Relaxed structures: Lu2S2Te

In Lu2S2Te, every Lu atom was replaced by In or La. Each began in the structure of Lu2S2Te, and the atoms and the lattice relaxed within its symmetry.

Lu2S2Te (Immm), relaxed in optB88-vdW (CP2K):
{"group": "Immm", "cell": {"a": 4.068, "b": 5.264, "c": 13.087}, "sites": [["Lu", "4i", 0, 0, 0.1692], ["S", "4j", 0, 0.5, 0.1985], ["Te", "2b", 0, 0.5, 0.5]]}

In2S2Te (Immm), unstable to distortion according to a learned potential, relaxed in optB88-vdW (CP2K):
{"group": "Immm", "cell": {"a": 3.935, "b": 5.514, "c": 13.1}, "sites": [["In", "4i", 0, 0, 0.1745], ["S", "4j", 0, 0.5, 0.1945], ["Te", "2b", 0, 0.5, 0.5]]}

La2S2Te (Immm), relaxed in optB88-vdW (CP2K):
{"group": "Immm", "cell": {"a": 4.507, "b": 5.54, "c": 14.508}, "sites": [["La", "4i", 0, 0, 0.162], ["S", "4j", 0, 0.5, 0.2136], ["Te", "2b", 0, 0.5, 0.5]]}

In2S2Te (Immm), held on the lattice of Lu2S2Te, relaxed in r2SCAN (our DFT code):
{"group": "Immm", "cell": {"a": 4.08, "b": 5.254, "c": 13.138}, "sites": [["In", "4i", 0, 0, 0.1662], ["S", "4j", 0, 0.5, 0.2056], ["Te", "2b", 0, 0.5, 0.5]]}

In2S2Te (Immm), held on the lattice of Lu2S2Te, relaxed in PBEsol (our DFT code):
{"group": "Immm", "cell": {"a": 4.025, "b": 5.221, "c": 12.934}, "sites": [["In", "4i", 0, 0, 0.1668], ["S", "4j", 0, 0.5, 0.2033], ["Te", "2b", 0, 0.5, 0.5]]}

In2S2Te (Immm), held on the lattice of Lu2S2Te, relaxed in optB88-vdW (CP2K):
{"group": "Immm", "cell": {"a": 4.069, "b": 5.264, "c": 13.087}, "sites": [["In", "4i", 0, 0, 0.1679], ["S", "4j", 0, 0.5, 0.2007], ["Te", "2b", 0, 0.5, 0.5]]}
